Relaxed crystal structures

MgOsF6 (R-3), relaxed in r2SCAN:
{"group": "R-3", "cell": {"a": 5.058, "c": 13.795}, "sites": [["Mg", "3a", 0, 0, 0], ["Os", "3b", 0, 0, 0.5], ["F", "18f", 0.0051, 0.3766, 0.2499]]}

NiPtF6 (R-3), relaxed in r2SCAN:
{"group": "R-3", "cell": {"a": 4.915, "c": 13.635}, "sites": [["Ni", "3a", 0, 0, 0], ["Pt", "3b", 0, 0, 0.5], ["F", "18f", 0.0041, 0.3496, 0.2496]]}

NiF3 (R-3), relaxed in r2SCAN:
{"group": "R-3", "cell": {"a": 4.771, "c": 12.941}, "sites": [["Ni", "3a", 0, 0, 0], ["Ni", "3b", 0, 0, 0.5], ["F", "18f", 0.0152, 0.37, 0.2472]]}

CoRhF6 (R-3), no spin, relaxed in r2SCAN:
{"group": "R-3", "cell": {"a": 4.764, "c": 13.13}, "sites": [["Co", "3a", 0, 0, 0], ["Rh", "3b", 0, 0, 0.5], ["F", "18f", -0.0155, 0.3349, 0.2527]]}

NiMnF6 (R-3), relaxed in r2SCAN:
{"group": "R-3", "cell": {"a": 4.904, "c": 13.151}, "sites": [["Ni", "3a", 0, 0, 0], ["Mn", "3b", 0, 0, 0.5], ["F", "18f", 0.0166, 0.3816, 0.2465]]}

NiCoF6 (R-3), relaxed in r2SCAN:
{"group": "R-3", "cell": {"a": 4.821, "c": 12.879}, "sites": [["Ni", "3a", 0, 0, 0], ["Co", "3b", 0, 0, 0.5], ["F", "18f", 0.0174, 0.3733, 0.2472]]}

RuIrF6 (R-3), relaxed in r2SCAN:
{"group": "R-3", "cell": {"a": 4.969, "c": 13.664}, "sites": [["Ru", "3a", 0, 0, 0], ["Ir", "3b", 0, 0, 0.5], ["F", "18f", -0.0036, 0.3351, 0.2489]]}
